Relaxed point defects in SrCa3Cu4N4 (P-42m)

Each is one defect in a periodic cell, named by the atoms that it adds and removes. Nearby atoms may have rearranged, and its site needn't be the most stable one. Unless it was free, the lattice is the bulk crystal's, which may come from another functional.

One N vacancy (Ca12Cu16N15Sr4, charge +1), relaxed in r2SCAN:
47
Lattice="5.212 5.212 -6.9298 5.212 -5.212 -6.9298 -5.212 5.212 -6.9298" pbc="T T T"
N 3.894 3.897 -19.002
Ca 5.148 5.129 -17.245
Cu 2.598 5.222 -15.69
Cu 5.222 2.594 -15.649
N 6.555 3.865 -15.632
Ca 7.826 2.592 -13.858
Ca 2.652 2.661 -13.946
Ca 2.593 7.812 -13.857
N 3.811 -1.303 -12.062
Cu 7.833 0.024 -12.061
N 6.538 1.334 -12.072
Cu 5.177 2.573 -12.066
N -1.291 3.819 -12.066
N 3.853 3.861 -12.088
Cu 2.582 5.192 -12.072
N 1.325 6.54 -12.07
Cu 0.01 7.828 -12.065
Cu 2.552 0.078 -12.017
Cu 0.07 2.541 -12.01
Ca 5.203 0.003 -10.393
Ca 7.811 2.606 -10.393
Ca 0.004 5.212 -10.391
Ca 5.202 5.206 -10.397
Ca 2.602 7.805 -10.388
Ca 2.637 2.652 -10.346
Cu 2.601 0.004 -8.777
Cu 0.003 2.603 -8.782
Cu 5.211 2.609 -8.758
Cu 5.228 -2.616 -8.732
N 6.547 -1.329 -8.742
N -1.342 1.342 -8.713
N 3.88 1.332 -8.722
N 1.334 3.881 -8.707
Cu -2.615 5.222 -8.735
Cu 2.61 5.213 -8.712
N -1.334 6.547 -8.733
Sr 5.212 5.2 -6.959
Sr 0.013 0.019 -6.92
Sr 5.203 -0.003 -6.937
Ca 2.607 2.6 -6.928
Sr -0.015 5.208 -6.934
Cu 2.627 -0.02 -5.108
N 1.344 1.344 -5.13
Cu -0.022 2.624 -5.106
Ca 2.614 2.612 -3.482
N 1.328 -1.328 -1.799
N -1.324 1.33 -1.785

One N vacancy (Ca12Cu16N15Sr4, charge -1), loosely relaxed in r2SCAN:
47
Lattice="5.212 5.212 -6.9298 5.212 -5.212 -6.9298 -5.212 5.212 -6.9298" pbc="T T T"
N 3.888 3.883 -19.002
Ca 5.217 5.205 -17.329
Cu 2.601 5.223 -15.691
Cu 5.216 2.598 -15.647
N 6.54 3.876 -15.643
Ca 2.601 2.616 -13.866
Sr 0.034 0.048 -13.81
Sr 5.193 -0.004 -13.84
Cu 7.827 -0.002 -12.057
N 6.547 1.33 -12.07
Cu 5.205 2.604 -12.061
Cu 0.042 2.672 -12.082
N 3.869 3.864 -12.072
Cu 2.569 5.172 -12.061
N 1.335 6.542 -12.071
Cu 0.041 7.854 -12.065
Cu 2.573 -0.078 -11.978
Ca 5.212 0.001 -10.421
Ca 2.556 2.56 -10.438
Ca 7.801 2.611 -10.408
Ca -0.01 5.204 -10.412
Ca 2.613 7.81 -10.394
Cu 2.602 -0.001 -8.785
Cu -0.003 2.608 -8.774
Cu 5.213 -2.601 -8.706
N 6.552 -1.331 -8.73
N -1.336 1.338 -8.717
N 3.863 1.347 -8.72
Cu 5.2 2.616 -8.747
N 1.34 3.873 -8.73
N 6.534 3.886 -8.691
Cu -2.606 5.212 -8.72
Cu 2.612 5.209 -8.727
N -1.338 6.55 -8.74
Ca 2.608 -2.603 -6.895
Sr -0.004 0.007 -6.918
Sr 5.187 -0.006 -6.924
Ca -2.595 2.623 -6.909
Ca 2.611 2.616 -6.93
N 3.813 -1.334 -5.136
Cu 2.555 -0.025 -5.116
N 1.346 1.334 -5.138
Cu 0.05 2.608 -5.129
N -1.271 3.85 -5.134
Ca 0.004 -0.004 -3.463
Ca 2.607 2.605 -3.482
N -1.323 1.325 -1.793

One Sr vacancy (Ca12Cu16N16Sr3, charge -2), relaxed in r2SCAN:
47
Lattice="5.212 5.212 -6.9298 5.212 -5.212 -6.9298 -5.212 5.212 -6.9298" pbc="T T T"
N 3.815 3.807 -18.875
N 6.53 3.886 -15.662
Cu 5.2 2.607 -15.639
Cu 2.607 5.212 -15.631
Ca 2.522 2.518 -13.843
N 3.87 -1.321 -12.091
Cu 2.578 0.017 -12.099
Cu 7.845 -0.018 -12.099
N 6.555 1.32 -12.088
Cu 0.016 2.589 -12.101
Cu 5.223 2.607 -12.101
N -1.328 3.874 -12.092
N 3.897 3.89 -12.069
Cu 2.607 5.211 -12.104
N 1.327 6.548 -12.091
Cu -0.017 7.833 -12.101
N 1.396 1.402 -11.948
Ca 0.001 -0.002 -10.513
Ca 5.211 -0.001 -10.402
Ca -2.572 2.578 -10.434
Ca 2.64 2.636 -10.368
Ca -0.003 5.21 -10.399
Ca 2.573 7.848 -10.434
N 6.608 3.807 -8.854
Cu 5.198 -2.626 -8.7
N 6.54 -1.339 -8.709
Cu 2.605 -0.002 -8.707
N -1.316 1.321 -8.735
N 3.884 1.336 -8.71
Cu 0.012 2.603 -8.706
Cu 5.227 2.622 -8.703
N 1.343 3.891 -8.711
Cu -2.636 5.195 -8.701
Cu 2.636 5.229 -8.697
N -1.344 6.531 -8.711
Ca 2.694 -2.693 -6.958
Ca -2.693 2.693 -6.957
Sr 0.002 0 -6.94
Sr 5.21 0 -6.937
Ca 2.695 2.687 -6.914
Sr -0.003 5.216 -6.936
Cu 2.604 -0.002 -5.173
Cu -0.011 2.603 -5.171
N 1.317 1.322 -5.14
Ca 0.001 -0.001 -3.358
Ca 2.572 2.574 -3.437
N -1.396 1.403 -1.925

One Sr vacancy (Ca12Cu16N16Sr3, charge -1, atomic moments summing to 0.9 μB), relaxed in r2SCAN:
47
Lattice="5.212 5.212 -6.9298 5.212 -5.212 -6.9298 -5.212 5.212 -6.9298" pbc="T T T"
N 3.827 3.822 -18.895
N 6.536 3.871 -15.661
Cu 5.196 2.602 -15.638
Cu 2.607 5.214 -15.634
Sr 5.207 0.005 -13.857
Ca 2.521 7.891 -13.872
Ca 2.523 2.527 -13.841
N 3.867 -1.316 -12.084
Cu 2.58 0.018 -12.092
Cu 7.844 -0.019 -12.093
N 6.557 1.315 -12.082
Cu 0.021 2.592 -12.092
Cu 5.225 2.603 -12.101
N -1.33 3.868 -12.089
N 3.891 3.878 -12.072
Cu 2.608 5.211 -12.102
N 1.329 6.554 -12.087
Cu -0.021 7.83 -12.092
N 1.383 1.388 -11.967
Ca 0.002 -0.003 -10.508
Ca 5.211 -0.002 -10.402
Ca 2.632 2.63 -10.375
Ca -0.001 5.209 -10.415
Ca 2.581 7.841 -10.433
Ca 5.212 5.21 -10.316
N 6.589 3.83 -8.827
Cu 5.188 -2.617 -8.713
N 6.541 -1.345 -8.71
Cu 2.606 -0.004 -8.706
N -1.322 1.338 -8.734
N 3.884 1.344 -8.712
Cu 0.016 2.608 -8.708
Cu 5.237 2.614 -8.715
N 1.346 3.9 -8.713
Cu -2.63 5.19 -8.713
Cu 2.63 5.233 -8.71
N -1.345 6.523 -8.715
Ca 2.692 -2.683 -6.944
Sr 0.003 0.002 -6.938
Sr 5.21 0.004 -6.931
Ca 2.695 2.675 -6.911
Cu 2.603 -0.001 -5.172
Cu -0.014 2.607 -5.17
N 1.321 1.333 -5.141
Ca 2.631 -2.627 -3.503
Ca 2.579 2.582 -3.445
N -1.378 1.381 -1.9

One Ca vacancy (Ca11Cu16N16Sr4, charge -2), loosely relaxed in r2SCAN:
47
Lattice="5.212 5.212 -6.9298 5.212 -5.212 -6.9298 -5.212 5.212 -6.9298" pbc="T T T"
Ca 2.608 2.609 -17.32
Ca 5.144 5.148 -17.252
Cu 5.214 2.562 -15.727
Cu 2.557 5.227 -15.737
N 6.542 3.854 -15.617
N 3.857 6.546 -15.619
Sr 5.099 0.12 -13.899
Ca 7.815 2.606 -13.862
Sr 0.117 5.107 -13.9
Ca 2.603 7.818 -13.86
Sr 0.113 0.112 -13.833
Sr 5.101 5.102 -13.831
Cu 7.816 0.014 -12.115
N 6.539 1.359 -12.106
N 1.35 6.543 -12.104
Cu 0.013 7.825 -12.112
Cu 2.56 -0.009 -11.99
Cu -0.004 2.561 -11.995
Cu 5.215 2.655 -11.997
Cu 2.651 5.224 -11.99
N 1.219 1.217 -11.772
N 3.991 3.998 -11.776
Ca 5.144 0.065 -10.47
Ca 0.063 5.151 -10.469
Ca 2.605 -2.602 -10.397
Ca 2.607 2.609 -10.403
N 6.431 -1.213 -9.023
N -1.221 6.43 -9.02
Cu 5.208 -2.557 -8.797
Cu -2.559 5.201 -8.805
N 3.882 -3.851 -8.688
Cu 2.607 -0.013 -8.68
N 3.866 1.344 -8.669
Cu -0.018 2.617 -8.682
Cu 5.228 2.599 -8.682
N -3.858 3.881 -8.69
N 1.344 3.871 -8.669
Cu 2.604 5.229 -8.681
Ca 2.607 2.608 -6.935
N 3.884 -1.355 -5.179
Cu 2.607 -0.01 -5.185
N 1.346 1.346 -5.194
Cu -0.015 2.601 -5.181
N -1.351 3.885 -5.178
N 3.866 3.871 -5.196
Ca 2.606 -2.603 -3.473
Ca 0.065 0.066 -3.391

One Cu vacancy (Ca12Cu15N16Sr4, charge -1), loosely relaxed in r2SCAN:
47
Lattice="5.212 5.212 -6.9298 5.212 -5.212 -6.9298 -5.212 5.212 -6.9298" pbc="T T T"
N 3.891 3.896 -18.995
Cu 5.21 2.607 -15.684
Cu 2.606 5.214 -15.667
Sr 5.208 5.208 -13.862
Ca 2.594 7.821 -13.86
Sr 0.003 0.071 -13.817
Ca 2.585 2.583 -13.816
Sr -0.013 5.132 -13.815
Cu 2.644 -0.024 -12.077
Cu 7.802 -0.014 -12.051
N 1.397 1.29 -12.086
N 6.541 1.326 -12.054
N 3.884 3.888 -12.053
Cu 2.623 5.229 -12.05
N 1.323 6.532 -12.066
Cu 0 7.819 -12.059
Cu 5.212 2.607 -12.041
Ca 5.2 -0.004 -10.395
Ca 0.033 0.072 -10.447
Ca -2.57 2.628 -10.431
Ca 2.566 2.579 -10.436
Ca -0.035 5.14 -10.447
Ca -2.594 7.822 -10.402
Ca 2.593 7.818 -10.397
Cu 5.213 -2.607 -8.77
N 3.871 -3.868 -8.716
N 1.327 -1.327 -8.737
N 6.554 -1.346 -8.717
Cu 2.606 0 -8.732
N -1.333 1.34 -8.741
N 3.882 1.33 -8.708
Cu 0 2.606 -8.676
Cu 5.21 2.607 -8.721
N 1.334 3.87 -8.741
N 6.54 3.882 -8.709
Cu -2.61 5.214 -8.732
Cu 2.606 5.209 -8.737
N -1.331 6.54 -8.737
Ca 2.629 -2.578 -6.89
Ca 2.623 2.607 -6.927
Sr -0.002 5.212 -6.929
N 3.807 -1.291 -5.152
Cu 2.562 0.024 -5.144
N 1.322 1.375 -5.142
Cu -0.004 2.606 -5.133
N -1.328 3.838 -5.141
Ca 0.009 0.004 -3.463

One interstitial N atom (Ca12Cu16N17Sr4, charge +1), loosely relaxed in r2SCAN:
49
Lattice="5.212 5.212 -6.9298 5.212 -5.212 -6.9298 -5.212 5.212 -6.9298" pbc="T T T"
N 3.895 3.906 -19.019
Ca 5.115 5.123 -17.213
Cu 5.254 2.588 -15.67
Cu 2.58 5.272 -15.677
Ca 2.724 2.758 -14.03
Ca 7.795 2.623 -13.884
Ca 2.601 7.797 -13.899
N 1.181 1.809 -12.557
Cu -0.126 2.913 -12.179
Cu 7.841 0.039 -12.089
N 6.549 1.357 -12.088
Cu 5.202 2.618 -12.086
N 3.876 3.896 -12.09
Cu 2.612 5.231 -12.1
N 1.338 6.563 -12.083
Cu 0.023 7.854 -12.084
Cu 2.721 -0.284 -11.959
N 1.52 0.941 -11.608
Ca 7.826 -2.569 -10.423
Ca 5.243 0.028 -10.409
Ca 2.6 2.67 -10.389
Ca 5.197 5.219 -10.382
Ca 0.014 5.275 -10.392
Ca 2.626 7.752 -10.376
N 6.538 -1.286 -8.771
Cu 2.623 0.004 -8.768
N 3.868 1.371 -8.769
Cu 0.002 2.629 -8.765
Cu 5.215 2.631 -8.76
N -1.323 6.566 -8.765
N 3.903 -3.876 -8.699
Cu 5.208 -2.568 -8.736
N 1.358 -1.342 -8.714
N -1.339 1.367 -8.719
N 1.332 3.904 -8.718
Cu -2.602 5.238 -8.745
Cu 2.615 5.23 -8.716
Sr 5.19 0.085 -6.973
Ca 2.628 2.644 -6.968
Sr 0.022 0.024 -6.945
Sr -5.163 5.222 -6.947
Sr -0.001 5.222 -6.95
N 1.348 1.365 -5.158
N -1.242 3.74 -5.205
N 3.763 -1.189 -5.098
Cu 2.543 0.07 -5.118
Cu 0.062 2.569 -5.148
Ca 2.584 -2.582 -3.468
N 1.34 -1.311 -1.822

One interstitial N atom (Ca12Cu16N17Sr4, charge +3), loosely relaxed in r2SCAN:
49
Lattice="5.212 5.212 -6.9298 5.212 -5.212 -6.9298 -5.212 5.212 -6.9298" pbc="T T T"
N 3.871 3.845 -18.966
Ca 2.608 2.604 -17.301
Ca 5.201 5.194 -17.332
Cu 5.206 2.615 -15.684
Cu 2.618 5.206 -15.682
N 3.872 1.342 -15.635
N 1.344 3.871 -15.644
Sr 5.227 0.013 -13.856
Ca 2.612 2.614 -13.894
Ca 7.798 2.621 -13.893
Sr 0.022 5.221 -13.856
Sr 5.213 5.209 -13.89
N 1.059 1.046 -12.583
N 3.877 -1.337 -12.058
N 6.546 1.344 -12.072
Cu 5.2 2.608 -12.071
N -1.327 3.888 -12.065
N 3.866 3.893 -12.1
Cu 2.619 5.232 -12.077
N 1.34 6.547 -12.069
Cu 2.641 -0.037 -12.042
Cu 7.822 0.002 -12.03
Cu -0.041 2.638 -12.048
Cu -0.003 7.803 -12.036
N 1.621 1.638 -11.554
Ca 5.233 -0.012 -10.371
Ca 7.81 2.596 -10.402
Ca -0.013 5.232 -10.365
Ca 2.59 7.81 -10.395
Ca 2.845 2.84 -10.161
N 1.327 -1.319 -8.752
Cu 2.612 0.012 -8.777
N -1.32 1.327 -8.751
Cu 0.011 2.613 -8.776
Cu 5.214 -2.609 -8.696
N 3.918 1.317 -8.661
Cu 5.289 2.541 -8.745
N 1.322 3.915 -8.663
Cu -2.613 5.215 -8.698
Cu 2.542 5.287 -8.747
Sr 4.981 4.985 -7.133
Ca -2.586 2.592 -6.967
Ca 2.57 2.566 -6.882
Cu 2.598 -0.006 -5.114
N 1.326 1.327 -5.136
Cu -0.008 2.597 -5.123
Ca 0.028 0.032 -3.492
N 1.36 -1.358 -1.842
N -1.356 1.359 -1.841

One interstitial N atom (Ca12Cu16N17Sr4, charge -1), loosely relaxed in r2SCAN:
49
Lattice="5.212 5.212 -6.9298 5.212 -5.212 -6.9298 -5.212 5.212 -6.9298" pbc="T T T"
N 3.893 3.893 -19.015
Ca 7.817 2.582 -17.285
Ca 5.165 5.195 -17.271
Cu 5.234 2.612 -15.691
N 1.376 3.864 -15.621
Cu 2.621 5.224 -15.596
Sr 0.101 0.017 -13.86
N 2.623 0.026 -13.857
Sr 5.13 0.009 -13.865
Ca 2.619 2.451 -13.861
Sr 0.027 5.222 -13.866
Cu 7.825 0.006 -12.135
N 6.558 1.345 -12.093
Cu 5.214 2.609 -12.103
N -1.318 3.891 -12.099
N 3.866 3.868 -12.102
Cu 2.612 5.219 -12.125
N 1.374 6.585 -12.103
Cu 0.034 7.85 -12.094
Cu 2.624 0.018 -11.967
Cu 0.007 2.612 -12.023
N 3.962 -1.307 -11.758
N 1.28 1.332 -11.749
Ca 7.814 -2.559 -10.438
Ca 2.634 2.659 -10.355
Ca 0.082 5.193 -10.444
Ca 5.289 0.044 -10.341
N 6.496 3.903 -9.03
N -1.251 6.544 -9.038
Cu 5.219 2.627 -8.768
Cu -2.588 5.224 -8.817
N 3.892 -3.866 -8.703
Cu 5.24 -2.605 -8.694
N 1.351 -1.325 -8.688
Cu 2.62 0.015 -8.746
N -1.348 1.374 -8.688
N 3.89 1.352 -8.689
Cu -0.001 2.633 -8.693
N 1.35 3.89 -8.699
Cu 2.619 5.225 -8.656
Ca 2.627 -2.588 -6.93
Sr -0.002 0.013 -6.937
Ca 2.628 2.626 -6.93
Ca -2.586 2.798 -6.928
N 1.353 1.35 -5.176
Cu 2.628 0.019 -5.124
Cu 0.023 2.625 -5.104
Ca 2.636 -2.63 -3.509
Ca -0.044 0.044 -3.514

One interstitial N atom (Ca12Cu16N17Sr4, charge -3), loosely relaxed in r2SCAN:
49
Lattice="5.212 5.212 -6.9298 5.212 -5.212 -6.9298 -5.212 5.212 -6.9298" pbc="T T T"
Ca 2.622 2.606 -17.319
Ca 5.21 5.157 -17.334
Cu 5.232 2.586 -15.667
Cu 2.602 5.201 -15.696
N 3.885 6.535 -15.675
Sr 0.037 5.162 -13.862
Ca 2.576 7.758 -13.855
Sr 5.215 0.025 -13.775
Ca 2.708 2.474 -13.681
Cu 2.557 -0.107 -12.083
N 3.921 1.283 -12.091
N 6.778 1.449 -12.142
Cu -0.06 2.58 -12.059
Cu 5.284 2.676 -12.076
N -1.307 3.918 -12.055
Cu 2.628 5.26 -12.054
Cu 0.004 7.804 -12.061
N -1.344 9.051 -12.07
Cu 7.861 -0.006 -12.045
N 1.143 1.23 -12.033
N 4 4.086 -12.033
N 1.255 6.48 -12.043
Ca 5.142 0.095 -10.532
Ca 2.69 2.494 -10.511
Ca 0.021 5.172 -10.397
Ca 2.583 7.774 -10.411
Cu 5.226 -2.607 -8.758
Cu 0.018 2.596 -8.763
Cu 2.626 5.182 -8.75
N -1.292 6.506 -8.784
N 1.351 -1.349 -8.721
N 6.56 -1.35 -8.744
Cu 2.634 -0.024 -8.702
Cu 5.235 2.583 -8.697
N 1.365 3.844 -8.744
N -3.862 3.864 -8.708
Cu -2.582 5.193 -8.726
N 3.884 1.331 -8.613
Ca 2.646 -2.571 -6.916
Sr 0.032 0.035 -6.932
Ca 2.618 2.612 -6.924
Sr 5.19 5.179 -6.922
N 1.421 1.387 -5.158
N -1.446 3.641 -5.209
Cu 2.607 -0.003 -5.144
Cu 0.004 2.56 -5.131
Ca 2.625 -2.573 -3.491
Ca 0.059 0.022 -3.474
N -1.322 1.322 -1.801

One interstitial N atom (Ca12Cu16N17Sr4, charge +2, atomic moments summing to 0.7 μB), loosely relaxed in r2SCAN:
49
Lattice="5.212 5.212 -6.9298 5.212 -5.212 -6.9298 -5.212 5.212 -6.9298" pbc="T T T"
Ca 2.597 2.602 -17.295
Ca 5.181 5.173 -17.315
Cu 5.217 2.609 -15.687
Cu 2.609 5.214 -15.683
N 3.869 1.347 -15.63
N 1.342 3.869 -15.634
Sr 5.227 0.017 -13.856
Ca 2.631 2.636 -13.911
Ca 7.8 2.618 -13.895
Sr 0.017 5.227 -13.85
N 1.057 1.045 -12.591
N 3.881 -1.331 -12.063
N 6.551 1.346 -12.072
Cu -0.04 2.636 -12.051
Cu 5.206 2.606 -12.077
N -1.332 3.881 -12.065
N 3.88 3.895 -12.098
Cu 2.615 5.225 -12.084
N 1.343 6.552 -12.071
Cu 2.646 -0.031 -12.048
Cu 7.818 0.002 -12.021
Cu -0.001 7.811 -12.023
N -1.358 9.054 -12.038
N 1.61 1.625 -11.554
Ca 5.236 -0.007 -10.368
Ca 7.812 2.595 -10.398
Ca -0.011 5.236 -10.372
Ca 2.596 7.81 -10.403
Ca 2.849 2.845 -10.166
N 1.334 -1.318 -8.755
Cu 2.613 0.013 -8.771
N -1.316 1.326 -8.759
Cu 5.301 2.53 -8.753
Cu 0.013 2.611 -8.77
Cu 2.527 5.3 -8.752
Cu 5.206 -2.605 -8.69
N 3.907 1.33 -8.656
N 1.327 3.908 -8.663
Cu -2.607 5.21 -8.691
Sr 4.972 4.975 -7.129
Sr 0.005 -0.003 -6.962
Ca -2.585 2.587 -6.961
Ca 2.563 2.562 -6.872
Cu 2.597 -0.009 -5.115
N 1.327 1.327 -5.137
Cu -0.004 2.602 -5.124
Ca 0.032 0.033 -3.502
N 1.36 -1.357 -1.838
N -1.354 1.355 -1.843

One interstitial N atom (Ca12Cu16N17Sr4, charge -2, atomic moments summing to 0.8 μB), loosely relaxed in r2SCAN:
49
Lattice="5.212 5.212 -6.9298 5.212 -5.212 -6.9298 -5.212 5.212 -6.9298" pbc="T T T"
N 3.892 3.894 -19.013
Ca 7.818 2.6 -17.279
Ca 5.184 5.199 -17.271
Cu 5.241 2.624 -15.695
N 1.372 3.867 -15.628
Cu 2.618 5.225 -15.603
Sr 0.119 0.015 -13.862
N 2.625 0.018 -13.86
Sr 5.121 0.012 -13.862
Ca 2.622 2.418 -13.861
Sr 0.038 5.226 -13.863
Cu 7.826 0.008 -12.134
N 6.56 1.346 -12.085
Cu 5.208 2.603 -12.092
N 3.867 3.869 -12.094
Cu 2.616 5.222 -12.117
N 1.373 6.583 -12.093
Cu 0.037 7.853 -12.084
Cu -0.001 2.622 -12.017
Cu 2.629 0.021 -11.936
N 3.979 -1.326 -11.744
N 1.263 1.351 -11.743
Ca 0.058 5.199 -10.446
Ca 5.27 0.04 -10.345
Ca 2.635 2.64 -10.35
N 6.478 3.887 -9.044
N -1.233 6.566 -9.048
Cu -2.588 5.227 -8.853
Cu 5.213 2.614 -8.778
N 3.891 -3.868 -8.708
Cu 5.244 -2.611 -8.702
N 1.363 -1.322 -8.657
Cu 2.622 0.015 -8.719
N 3.882 1.348 -8.661
N -1.347 1.371 -8.697
Cu -0.007 2.638 -8.703
N 1.347 3.892 -8.708
Cu 2.617 5.225 -8.656
Ca 2.624 -2.598 -6.93
Sr -0.01 0.014 -6.933
Ca 2.624 2.628 -6.932
Ca -2.589 2.827 -6.93
N 3.883 -1.32 -5.2
N 1.362 1.349 -5.204
Cu 2.627 0.019 -5.148
Cu 0.027 2.611 -5.092
Ca 2.636 -2.612 -3.513
Ca -0.027 0.041 -3.516
Ca 2.605 2.639 -3.511

One interstitial Ca atom (Ca13Cu16N16Sr4, charge +2), loosely relaxed in r2SCAN:
49
Lattice="5.212 5.212 -6.9298 5.212 -5.212 -6.9298 -5.212 5.212 -6.9298" pbc="T T T"
Ca 4.869 4.841 -17.433
N 1.358 3.849 -15.661
Cu 2.578 5.247 -15.651
Cu 5.284 2.566 -15.649
Sr 0.05 0.023 -13.858
Sr 5.2 0.017 -13.853
Ca 2.623 2.588 -13.901
Ca 7.864 2.548 -13.832
Sr 0.052 5.171 -13.842
Ca 2.575 7.836 -13.826
Cu 7.773 -0.054 -12.183
Cu 5.288 2.638 -12.18
N 3.971 3.946 -12.235
Cu 2.659 5.261 -12.186
Cu -0.029 7.749 -12.184
N 3.879 -1.337 -12.053
N 6.565 1.324 -12.097
N -1.306 3.854 -12.051
N 1.348 6.541 -12.098
Cu 2.614 0.001 -12.017
Cu 0.029 2.587 -12.022
N 1.352 1.325 -11.788
Ca 2.964 2.936 -10.507
Ca 5.244 -0.007 -10.431
Ca 7.805 2.583 -10.427
Ca 0.022 5.213 -10.424
Ca 2.611 7.776 -10.423
Ca 1.323 1.288 -9.447
N 1.315 -1.234 -8.852
N -1.229 1.275 -8.846
N 3.792 1.323 -8.793
N 1.342 3.735 -8.797
Cu 5.156 -2.572 -8.734
Cu 5.242 2.537 -8.705
N 6.536 3.862 -8.72
Cu -2.541 5.147 -8.74
Cu 2.554 5.196 -8.694
N 3.87 6.492 -8.719
N -1.314 6.557 -8.741
Cu 2.963 -0.369 -8.581
Cu -0.356 2.918 -8.585
Sr 0.035 0.005 -6.958
Ca 2.625 2.589 -6.914
N 3.801 3.775 -5.277
Cu 2.625 -0.028 -5.18
N 1.343 1.315 -5.182
Cu 0.001 2.601 -5.192
Ca 0.073 0.048 -3.487
Ca 2.556 2.529 -3.494

N in place of one Sr atom (Ca12Cu16N17Sr3, charge +1), loosely relaxed in r2SCAN:
48
Lattice="5.212 5.212 -6.9298 5.212 -5.212 -6.9298 -5.212 5.212 -6.9298" pbc="T T T"
Ca 5.197 5.193 -17.488
Cu 5.299 2.529 -15.675
Cu 2.536 5.274 -15.677
N 3.746 6.663 -15.618
Sr 5.197 5.206 -13.996
Ca 2.477 2.48 -13.856
N 3.856 3.85 -12.219
Cu 2.565 -0.002 -12.051
Cu 7.852 -0.015 -12.105
N 6.566 1.337 -12.079
Cu 5.219 2.605 -12.126
Cu 2.604 5.211 -12.107
N 1.341 6.557 -12.075
Cu -0.015 7.837 -12.089
N 1.347 1.355 -11.971
Cu -0.003 2.579 -12.034
N -1.406 9.011 -11.982
Ca 5.16 5.16 -10.649
Ca 5.205 0.019 -10.408
Ca 2.613 2.593 -10.419
Ca 7.789 2.617 -10.433
Ca 0.02 5.201 -10.404
Cu 5.21 -2.608 -8.7
N 1.438 -1.411 -8.724
N 6.531 -1.346 -8.722
Cu 2.663 -0.029 -8.731
N 3.921 1.364 -8.71
Cu -0.052 2.654 -8.74
N 1.38 3.855 -8.684
Cu 2.806 5.005 -8.667
Cu -2.594 5.211 -8.684
N -1.329 6.536 -8.711
Cu 4.996 2.838 -8.643
Ca 2.719 -2.698 -6.862
Sr 5.201 -0.003 -6.931
Ca 2.611 2.61 -6.86
Ca -2.716 2.72 -6.857
Sr 0.018 5.181 -6.923
N 1.291 1.297 -5.202
N 3.864 -1.35 -5.141
Cu 2.575 -0.031 -5.097
Cu -0.044 2.57 -5.11
N -1.362 3.865 -5.14
Ca -2.58 2.582 -3.491
Ca 2.583 2.573 -3.46
N 0.85 -0.821 -1.498
N -0.862 0.865 -1.52
N 0.394 0.425 -1.229

N in place of one Sr atom (Ca12Cu16N17Sr3, charge -1), loosely relaxed in r2SCAN:
48
Lattice="5.212 5.212 -6.9298 5.212 -5.212 -6.9298 -5.212 5.212 -6.9298" pbc="T T T"
N 3.807 3.805 -18.904
Ca 5.107 5.186 -17.395
Cu 5.181 2.591 -15.696
N 6.488 3.893 -15.73
N 3.856 6.526 -15.67
Cu 2.585 5.189 -15.635
Ca 2.602 2.524 -13.954
Ca 7.731 2.532 -13.995
Sr 5.183 5.182 -13.882
Ca 2.496 7.849 -13.932
N 0.878 1.468 -12.756
Cu -0.414 2.582 -12.342
Cu 7.864 0.008 -12.159
N 6.521 1.302 -12.119
Cu 5.152 2.548 -12.109
N 3.84 3.854 -12.079
Cu 2.578 5.189 -12.111
N 1.304 6.531 -12.112
Cu -0.033 7.821 -12.112
Cu 2.908 -0.071 -12.02
N 1.589 1.063 -11.737
Ca 2.559 7.806 -10.469
Ca 5.292 -0.043 -10.396
Ca 7.769 2.564 -10.431
Ca -0.018 5.196 -10.423
Ca 2.652 2.627 -10.347
Ca 5.179 5.195 -10.269
N 3.766 6.607 -8.865
Cu 2.591 -0.017 -8.77
N 1.329 3.849 -8.762
N 6.574 3.808 -8.841
N -1.339 6.498 -8.763
Cu 5.156 -2.635 -8.693
N 6.535 -1.373 -8.712
N 3.882 1.307 -8.741
Cu -0.001 2.564 -8.749
Cu 5.209 2.606 -8.726
Cu -2.648 5.177 -8.712
Cu 2.612 5.2 -8.729
Sr 5.186 -0.009 -6.95
Sr 0.029 5.171 -6.994
Ca 2.699 2.678 -6.941
N -1.276 3.739 -5.267
Cu 2.549 0.041 -5.173
Cu 0.01 2.518 -5.192
N 3.755 -1.259 -5.104
N 1.297 1.298 -5.131
Ca 2.558 2.569 -3.468

N in place of one Sr atom (Ca12Cu16N17Sr3, charge -3), relaxed in r2SCAN:
48
Lattice="5.212 5.212 -6.9298 5.212 -5.212 -6.9298 -5.212 5.212 -6.9298" pbc="T T T"
Ca 5.183 5.124 -17.399
N 6.515 3.842 -15.693
Cu 2.62 5.139 -15.675
Cu 5.192 2.559 -15.595
N 3.887 6.486 -15.62
Sr 5.214 5.126 -13.866
Ca 2.545 7.837 -13.889
Ca 2.313 2.391 -13.815
Cu 0.001 7.797 -12.157
Cu 7.849 -0.068 -12.11
Cu 2.57 -0.046 -12.052
N 6.559 1.268 -12.086
Cu 5.227 2.554 -12.137
Cu 2.613 5.156 -12.103
N 1.338 6.502 -12.102
Cu 0.006 2.536 -11.993
N 3.907 3.841 -12.039
N -1.389 8.966 -11.987
N 1.413 1.316 -11.701
N -1.309 3.892 -11.749
Ca 2.536 7.83 -10.477
Ca 5.169 0.002 -10.443
Ca 7.807 2.5 -10.382
Ca 2.679 2.619 -10.321
Ca 5.241 5.124 -10.33
Ca 0.044 5.218 -10.347
N 3.803 6.524 -9.092
N 6.525 -1.324 -9.04
Cu 5.214 -2.686 -8.802
N 6.599 3.757 -8.809
Cu 2.592 -0.048 -8.692
N 3.873 1.292 -8.695
Cu 0.018 2.547 -8.712
N 1.348 3.836 -8.664
Cu -2.645 5.152 -8.685
Cu 2.641 5.166 -8.746
N -1.349 6.482 -8.714
Cu 5.207 2.589 -8.64
Ca 2.896 -2.81 -6.984
N 5.211 -2.529 -6.932
Sr 5.206 -0.093 -6.937
Ca 2.668 2.622 -6.908
Sr -0.005 5.184 -6.939
N 1.324 1.272 -5.175
Cu -0.016 2.545 -5.165
N -1.344 3.837 -5.204
Cu 2.598 -0.07 -5.122
Ca 2.613 2.497 -3.484
